Relaxed structures from a DFT study of a Ge dangling bond (backed by three O) near the interface of GeO2 on Ge(001)

They can include metastable forms and reference structures, such as a clean host or a free molecule. Learned potentials proposed many of the starting structures, and made any amorphous part.

A reaction's end (FGe124H5O63), relaxed in HSE06:
193
Lattice="11.3532 0 0 0 11.3532 0 0.4811 -0.3806 28.5721" pbc="T T T"
O 8.137 2.047 0.007
H 4.318 9.335 0.093
O 5.005 4.836 0.159
O 5.797 0.555 0.56
O 8.576 8.244 0.824
O 3.15 2.832 0.869
H 11.152 5.434 1.04
Ge 7.192 1.357 1.326
Ge 2.042 7.441 1.313
Ge 9.756 9.488 1.334
Ge 1.964 1.655 1.477
Ge 4.271 4.029 1.547
Ge 3.858 9.187 1.527
Ge 10.177 4.375 1.559
Ge 7.451 7.12 1.672
Ge 0.191 8.402 2.668
Ge 3.041 11.189 2.748
Ge 8.591 11.195 2.672
Ge 0.17 2.759 2.778
Ge 5.904 2.777 2.85
Ge 2.94 5.64 2.774
Ge 5.735 8.359 2.878
Ge 8.737 5.607 3.05
Ge 10.063 1.266 4.104
Ge 4.483 1.259 4.19
Ge 1.546 4.201 4.214
Ge 1.512 9.878 4.171
Ge 7.183 9.863 4.193
Ge 7.254 4.167 4.327
Ge 4.394 6.912 4.296
Ge 10.214 7.057 4.285
Ge 3.016 2.732 5.553
Ge 8.704 2.692 5.614
Ge 2.955 8.425 5.595
Ge 8.675 8.465 5.587
Ge 0.102 11.258 5.606
Ge 5.81 5.544 5.725
Ge 0.196 5.589 5.7
Ge 5.85 11.256 5.681
Ge 1.563 1.335 6.978
Ge 10.097 4.141 7.042
Ge 7.269 7.028 7.019
Ge 4.395 9.822 7.032
Ge 7.284 1.313 7.073
Ge 4.392 4.105 7.082
Ge 1.604 7.007 7.089
Ge 10.061 9.851 7.063
Ge 2.971 -0.088 8.404
Ge 0.176 2.734 8.448
Ge 8.666 5.585 8.419
Ge 5.838 8.418 8.449
Ge 8.674 -0.095 8.509
Ge 5.844 2.715 8.475
Ge 3.006 5.566 8.495
Ge 11.493 8.414 8.459
Ge 7.26 4.181 9.846
Ge 1.584 9.838 9.838
Ge 4.388 1.3 9.854
Ge 10.123 1.325 9.891
Ge 1.573 4.141 9.9
Ge 4.447 6.99 9.888
Ge 10.069 6.982 9.868
Ge 7.234 9.832 9.902
Ge 8.7 2.795 11.249
Ge 0.193 -0.123 11.279
Ge 5.769 -0.114 11.287
Ge 3.012 2.72 11.307
Ge 5.845 5.553 11.3
Ge 11.489 5.568 11.283
Ge 3.016 8.441 11.26
Ge 8.658 8.397 11.302
Ge 7.195 1.4 12.57
Ge 1.586 7.01 12.632
Ge 1.623 1.256 12.72
Ge 4.417 4.156 12.737
Ge 10.099 4.164 12.744
Ge 7.231 6.975 12.726
Ge 10.125 9.814 12.682
Ge 4.377 9.837 12.771
Ge 8.621 -0.028 13.879
Ge 5.844 2.723 14.14
Ge 11.567 2.689 14.077
Ge 2.961 5.608 14.082
Ge 5.777 8.37 14.145
Ge 11.583 8.388 14.116
Ge 8.675 5.607 14.154
Ge 2.987 -0.117 14.273
Ge 7.31 9.869 15.302
Ge 10.06 1.253 15.361
Ge 1.623 4.12 15.486
Ge 10.18 6.969 15.549
Ge 4.514 1.266 15.648
Ge 7.254 4.169 15.552
Ge 4.27 7.022 15.615
Ge 1.553 9.769 15.717
Ge 9.169 8.953 16.549
Ge 10.892 10.77 16.707
Ge 8.941 2.888 16.767
Ge 6.02 -0.225 16.895
Ge 3.329 3.037 16.909
Ge 11.345 5.268 16.878
Ge 5.639 5.457 16.872
O 10.084 4.107 17.29
Ge 2.944 8.392 17.276
O 4.496 4.245 17.494
H 6.906 0.623 17.807
H 0.584 5.632 18.219
O 6.385 6.42 18.168
O 8.42 8.823 18.158
O 10.84 0.141 18.337
O 8.461 2.164 18.313
O 2.525 2.48 18.384
Ge 4.696 9.718 18.378
O 2.093 7.41 18.561
O 3.963 11.071 19.249
O 10.675 7.484 19.323
O 6.766 3.913 19.561
Ge 9.204 8.397 19.649
O 5.511 8.725 19.605
Ge 6.365 7.212 19.726
O 1.118 9.694 19.666
Ge 8.262 3.02 19.809
Ge 0.958 7.965 19.783
Ge 11.112 10.77 19.888
Ge 2.628 2.963 20.053
O 9.66 3.982 20.177
O 3.87 4.162 20.264
O 7.963 7.472 20.425
O 1.142 3.743 20.486
O 9.738 9.843 20.48
Ge 5.522 4.407 20.703
Ge 3.997 0.226 20.902
O 11.593 0.68 20.949
O 5.655 6.131 20.915
O 2.92 1.576 21.059
O 8.046 1.908 21.13
O 5.622 0.693 21.32
Ge 10.973 3.856 21.314
O 1.214 7.534 21.455
O 3.533 10.235 21.894
Ge 6.589 1.912 22.09
O 5.89 3.514 22.157
O 10.911 5.355 22.153
O 10.686 2.666 22.548
Ge 11.313 1.052 22.627
O 5.689 8.396 22.582
Ge 0.409 6.711 22.782
O 10.197 -0.163 23.155
Ge 4.446 9.501 23.177
O 10.408 7.526 23.59
O 1.329 0.999 23.695
O 7.009 1.524 23.716
O 3.403 2.882 23.652
O 7.684 6.388 23.705
Ge 6.101 7.151 23.765
O 4.645 6.142 23.95
O 1.69 6.302 23.898
H 3.907 3.603 24.041
O 3.245 8.642 24.101
O 5.074 10.819 24.129
O 7.923 10.32 24.526
Ge 6.597 0.113 24.631
Ge 2.099 2.268 24.621
Ge 9.215 6.693 24.601
Ge 3.181 6.961 24.55
Ge 9.567 10.858 24.726
O 0.968 3.557 24.894
O 10.045 5.259 25.147
O 6.012 8.194 25.174
F 9.545 0.977 25.592
O 10.46 9.699 25.605
Ge 11.253 4.335 26.015
O 8.696 7.613 26.006
O 2.788 1.569 26.061
O 6.456 0.642 26.279
O 3.099 6.753 26.282
Ge 7.064 7.985 26.531
O 1.651 10.283 26.452
O 10.446 3.073 26.896
Ge 11.541 9.481 26.937
O 0.511 7.782 27.01
Ge 2.657 0.187 27.093
O 0.903 5.149 27.202
O 6.383 6.591 27.306
O 4.197 10.784 27.425
Ge 1.781 6.651 27.452
O 6.877 9.434 27.481
Ge 5.936 10.926 27.542
O 8.107 4.342 27.695
Ge 9.354 3.232 28.249
O 10.805 9.947 28.449
O 1.807 0.63 28.547
Ge 6.944 5.406 28.464
